Relaxed structures from a DFT study of these cases:
- In in place of one Ru atom 0.2 Å below the Ru/Si-terminated CsCl-type RuSi(110) surface
- In in place of one Ru atom 2.2 Å below the Ru/Si-terminated CsCl-type RuSi(110) surface
- In in place of one Ru atom 4.2 Å below the Ru/Si-terminated CsCl-type RuSi(110) surface

They can include metastable forms, forms that only their symmetry keeps from distorting, and reference structures, such as a clean host or a free molecule. Many lattices were held, and may come from another functional. Learned potentials proposed many of the starting structures, and made any amorphous part.

A slab (1 In, 35 Ru and 36 Si atoms), relaxed in rev-vdW-DF2 with the first 24 atoms held:
72
Lattice="8.7915 0 0 -2.9305 8.2887 0 0 0 23.9" pbc="T T F"
Ru 4.396 0 5.5
Si 1.954 0.691 5.5
Ru -0.488 1.381 5.5
Si 5.861 2.072 5.5
Ru 3.419 2.763 5.5
Si 0.977 3.454 5.5
Ru -1.465 4.144 5.5
Si 4.884 4.835 5.5
Ru 2.442 5.526 5.5
Si 0 6.216 5.5
Ru -2.442 6.907 5.5
Si 3.907 7.598 5.5
Si 0 0 7.572
Ru 6.349 0.691 7.572
Si 3.907 1.381 7.572
Ru 1.465 2.072 7.572
Si -0.977 2.763 7.572
Ru 5.373 3.454 7.572
Si 2.93 4.144 7.572
Ru 0.488 4.835 7.572
Si -1.954 5.526 7.572
Ru 4.396 6.216 7.572
Si 1.954 6.907 7.572
Ru -0.489 7.598 7.572
Ru 4.4 0.001 9.634
Si 1.956 0.687 9.643
Ru 8.295 1.378 9.633
Si 5.861 2.072 9.633
Ru 3.427 2.767 9.633
Si 0.974 3.457 9.643
Ru 7.322 4.144 9.634
Si 4.882 4.835 9.637
Ru 2.446 5.53 9.642
Si 0 6.216 9.639
Ru 6.345 6.904 9.642
Si 3.909 7.598 9.637
Si 0.011 0.008 11.726
Ru 6.349 0.691 11.717
Si 3.899 1.382 11.721
Ru 1.465 2.072 11.667
Si -0.969 2.762 11.72
Ru 5.372 3.452 11.717
Si 2.92 4.135 11.726
Ru 0.478 4.828 11.701
Si -1.941 5.531 11.722
Ru 4.396 6.216 11.731
Si 1.941 6.9 11.722
Ru -0.478 7.604 11.701
Ru -0.415 1.41 13.744
Ru 3.345 2.73 13.744
Si 1.956 0.702 13.804
Si 5.862 2.071 13.815
Si 0.974 3.439 13.804
Ru -1.462 4.148 13.765
Si 4.889 4.847 13.802
Ru 2.394 5.506 13.758
Ru -2.392 6.923 13.758
Si 3.903 7.585 13.803
Ru 1.462 8.281 13.766
Si 0.001 6.214 13.96
Ru 6.452 0.7 15.744
Ru 5.268 3.445 15.743
Ru 4.396 6.216 15.733
Ru 0.524 4.628 15.822
Ru -0.523 7.798 15.821
Si 4.106 1.299 15.898
Si 7.612 2.846 15.904
Si 2.97 4.29 15.907
Si 5.821 8.145 15.901
Si 6.825 5.516 15.956
Si 1.967 6.915 15.956
In 1.467 2.07 16.923

A slab (1 In, 35 Ru and 36 Si atoms), relaxed in rev-vdW-DF2 with the first 24 atoms held:
72
Lattice="8.7915 0 0 -2.9305 8.2887 0 0 0 23.9" pbc="T T F"
Ru 4.396 0 5.5
Si 1.954 0.691 5.5
Ru -0.488 1.381 5.5
Si 5.861 2.072 5.5
Ru 3.419 2.763 5.5
Si 0.977 3.454 5.5
Ru -1.465 4.144 5.5
Si 4.884 4.835 5.5
Ru 2.442 5.526 5.5
Si 0 6.216 5.5
Ru -2.442 6.907 5.5
Si 3.907 7.598 5.5
Si 0 0 7.572
Ru 6.349 0.691 7.572
Si 3.907 1.381 7.572
Ru 1.465 2.072 7.572
Si -0.977 2.763 7.572
Ru 5.373 3.454 7.572
Si 2.93 4.144 7.572
Ru 0.488 4.835 7.572
Si -1.954 5.526 7.572
Ru 4.396 6.216 7.572
Si 1.954 6.907 7.572
Ru -0.489 7.598 7.572
Ru 4.396 0 9.65
Si 1.958 0.691 9.642
Ru -0.478 1.374 9.632
Si 5.856 2.074 9.645
Si 0.981 3.458 9.647
Ru -1.465 4.144 9.642
Si 4.88 4.83 9.646
Si 0.004 6.215 9.645
Ru 6.339 6.915 9.632
Si 3.903 7.598 9.642
Ru 3.422 2.764 9.651
Ru 2.439 5.524 9.651
Si -0.948 2.695 11.624
Si 6.809 5.594 11.624
Ru 6.359 0.698 11.719
Si 3.918 1.383 11.728
Ru 1.477 2.075 11.732
Ru 5.418 3.474 11.748
Si 2.93 4.144 11.728
Ru 0.443 4.815 11.748
Ru 4.384 6.214 11.733
Si 1.942 6.906 11.728
Ru -0.498 7.59 11.719
Si 0 0 11.778
Ru 4.395 0 13.747
Ru -0.495 1.422 13.76
Ru 3.474 2.768 13.761
Ru 2.386 5.521 13.761
Ru 6.355 6.866 13.761
Si 1.95 0.688 13.867
Si 5.809 1.942 13.881
Si 1.131 3.4 13.875
In -1.466 4.145 13.94
Si 4.729 4.889 13.875
Si 0.052 6.347 13.881
Si 3.91 7.6 13.867
Ru 6.347 0.671 15.823
Ru 1.499 2.081 15.815
Ru 5.451 3.474 15.788
Ru 0.409 4.815 15.789
Ru 4.359 6.208 15.816
Ru -0.489 7.618 15.823
Si 8.79 0 16.001
Si 3.934 1.431 16.011
Si 2.929 4.144 15.983
Si 1.925 6.859 16.012
Si -0.885 2.503 16.346
Si 6.743 5.786 16.345

A slab (1 In, 35 Ru and 36 Si atoms), relaxed in rev-vdW-DF2 with the first 24 atoms held:
72
Lattice="8.7915 0 0 -2.9305 8.2887 0 0 0 23.9" pbc="T T F"
Ru 4.396 0 5.5
Si 1.954 0.691 5.5
Ru -0.488 1.381 5.5
Si 5.861 2.072 5.5
Ru 3.419 2.763 5.5
Si 0.977 3.454 5.5
Ru -1.465 4.144 5.5
Si 4.884 4.835 5.5
Ru 2.442 5.526 5.5
Si 0 6.216 5.5
Ru -2.442 6.907 5.5
Si 3.907 7.598 5.5
Si 0 0 7.572
Ru 6.349 0.691 7.572
Si 3.907 1.381 7.572
Ru 1.465 2.072 7.572
Si -0.977 2.763 7.572
Ru 5.373 3.454 7.572
Si 2.93 4.144 7.572
Ru 0.488 4.835 7.572
Si -1.954 5.526 7.572
Ru 4.396 6.216 7.572
Si 1.954 6.907 7.572
Ru -0.489 7.598 7.572
Si 1.922 0.771 9.54
Si 0.031 6.136 9.541
Si 5.852 2.065 9.646
Si 4.892 4.843 9.645
Si 3.907 7.598 9.64
Ru 8.293 1.38 9.663
Ru 3.419 2.764 9.661
Si 0.977 3.454 9.694
Ru 7.325 4.144 9.661
Ru 2.453 5.528 9.663
Ru -2.415 6.917 9.672
Ru 1.438 8.279 9.671
Ru 6.31 0.694 11.739
Ru 1.466 2.045 11.726
Ru 5.372 3.454 11.743
Ru 0.487 4.862 11.726
Ru 4.434 6.213 11.739
Si 8.638 0.051 11.777
Si 3.961 1.506 11.777
Si -0.964 2.769 11.776
Si 2.917 4.138 11.776
Si 6.783 5.401 11.777
Si 2.107 6.855 11.777
In -0.489 7.598 11.778
Ru -0.486 1.385 13.797
Ru 3.395 2.758 13.798
Ru -1.443 4.148 13.797
Ru 2.438 5.521 13.797
Ru -2.392 6.925 13.763
Ru 1.414 8.27 13.763
Si 5.851 2.061 13.918
Si 0.976 3.453 13.943
Si 4.892 4.844 13.918
Si 3.907 7.597 13.924
Si 1.92 0.773 14.073
Si 0.032 6.133 14.073
Ru 6.338 0.69 15.838
Ru 5.371 3.453 15.834
Ru 4.404 6.216 15.839
Ru 1.442 2.105 15.923
Ru 0.509 4.802 15.923
Ru -0.49 7.597 15.896
Si 8.776 0.008 16.056
Si 3.902 1.396 16.055
Si 7.788 2.759 16.104
Si 2.954 4.147 16.104
Si 6.841 5.51 16.056
Si 1.967 6.897 16.056
